Relaxed structures: Fd-3m Si(111) on I41/a NbO2(101)

8 cells of Si(111) on 1 of NbO2(101), with [2-31] along [1-1-1]; the film is strained by +2.9% and −2.8% in the plane and +0.0% along its normal. The learned potential PET-MAD placed the film on the substrate, for up to three pairs of terminations. DFT then relaxed up to 6 Å on each side of the interface, with the rest of the substrate held and the rest of the film rigid, and the same atoms of each slab alone.

The strained slab of Fd-3m Si(111) alone (H8Si128), relaxed in r2SCAN+rVV10:
136
Lattice="10.1292 0 0 0.8843 10.0905 0 0 0 38.4" pbc="T T F"
Si 0.246 1.106 7.201
Si 6.687 2.368 7.204
Si 2.998 3.629 7.201
Si 9.441 4.891 7.203
Si 5.753 6.153 7.202
Si 2.066 7.413 7.2
Si 8.507 8.674 7.199
Si 4.818 9.936 7.202
Si 8.201 0.715 7.807
Si 4.513 1.978 7.807
Si 0.824 3.238 7.807
Si 7.266 4.5 7.808
Si 3.579 5.761 7.807
Si 10.021 7.023 7.807
Si 6.333 8.285 7.807
Si 2.644 9.545 7.807
Si 8.155 0.757 10.183
Si 4.467 2.018 10.183
Si 0.78 3.278 10.183
Si 7.221 4.54 10.185
Si 3.532 5.801 10.184
Si 9.974 7.063 10.185
Si 6.285 8.325 10.184
Si 2.598 9.586 10.183
Si 5.983 0.364 10.954
Si 2.296 1.623 10.954
Si 8.738 2.885 10.954
Si 5.049 4.147 10.954
Si 1.361 5.407 10.954
Si 7.802 6.67 10.954
Si 4.113 7.931 10.954
Si 10.555 9.192 10.954
Si 5.985 0.358 13.316
Si 2.297 1.619 13.316
Si 8.739 2.88 13.316
Si 5.051 4.142 13.316
Si 1.363 5.403 13.316
Si 7.804 6.664 13.316
Si 4.116 7.926 13.316
Si 10.558 9.187 13.316
Si 0.129 1.222 14.099
Si 6.57 2.483 14.099
Si 2.882 3.744 14.099
Si 9.323 5.006 14.099
Si 5.636 6.267 14.099
Si 1.948 7.529 14.099
Si 8.389 8.79 14.099
Si 4.701 10.051 14.099
Si 0.15 1.199 16.452
Si 6.591 2.46 16.452
Si 2.904 3.721 16.452
Si 9.345 4.982 16.452
Si 5.657 6.244 16.452
Si 1.969 7.505 16.452
Si 8.41 8.766 16.452
Si 4.723 10.028 16.452
Si 8.111 0.801 17.235
Si 4.423 2.063 17.235
Si 0.735 3.324 17.235
Si 7.176 4.585 17.235
Si 3.488 5.847 17.235
Si 9.93 7.108 17.235
Si 6.242 8.369 17.235
Si 2.554 9.631 17.235
Si 8.132 0.778 19.589
Si 4.444 2.039 19.589
Si 0.757 3.301 19.589
Si 7.198 4.562 19.589
Si 3.51 5.823 19.589
Si 9.951 7.085 19.589
Si 6.263 8.346 19.589
Si 2.575 9.607 19.589
Si 5.964 0.381 20.372
Si 2.276 1.642 20.372
Si 8.717 2.904 20.372
Si 5.029 4.165 20.372
Si 1.341 5.426 20.372
Si 7.783 6.688 20.372
Si 4.095 7.949 20.372
Si 10.536 9.21 20.372
Si 5.985 0.358 22.725
Si 2.297 1.619 22.725
Si 8.739 2.88 22.725
Si 5.051 4.142 22.725
Si 1.363 5.403 22.725
Si 7.804 6.664 22.725
Si 4.116 7.926 22.725
Si 10.558 9.187 22.725
Si 0.129 1.222 23.508
Si 6.57 2.483 23.508
Si 2.882 3.744 23.508
Si 9.323 5.006 23.508
Si 5.636 6.267 23.508
Si 1.948 7.529 23.508
Si 8.389 8.79 23.508
Si 4.701 10.051 23.508
Si 0.125 1.235 25.856
Si 6.566 2.496 25.856
Si 2.878 3.757 25.856
Si 9.319 5.019 25.856
Si 5.632 6.28 25.856
Si 1.944 7.541 25.856
Si 8.385 8.803 25.856
Si 4.697 10.064 25.856
Si 8.082 0.842 26.635
Si 4.395 2.103 26.635
Si 0.707 3.364 26.635
Si 7.148 4.626 26.635
Si 3.46 5.887 26.635
Si 9.901 7.148 26.635
Si 6.213 8.41 26.635
Si 2.526 9.671 26.635
Si 8.091 0.84 28.984
Si 4.404 2.101 28.984
Si 0.716 3.362 28.984
Si 7.157 4.624 28.984
Si 3.469 5.885 28.984
Si 9.91 7.146 28.984
Si 6.222 8.408 28.984
Si 2.534 9.669 28.984
Si 5.919 0.448 29.737
Si 2.231 1.709 29.737
Si 8.673 2.97 29.737
Si 4.985 4.232 29.737
Si 1.297 5.493 29.737
Si 7.738 6.754 29.737
Si 4.05 8.016 29.737
Si 10.492 9.277 29.737
H 5.915 0.458 31.231
H 2.227 1.719 31.231
H 8.669 2.98 31.231
H 4.981 4.242 31.231
H 1.293 5.503 31.231
H 7.734 6.764 31.231
H 4.046 8.026 31.231
H 10.487 9.287 31.231
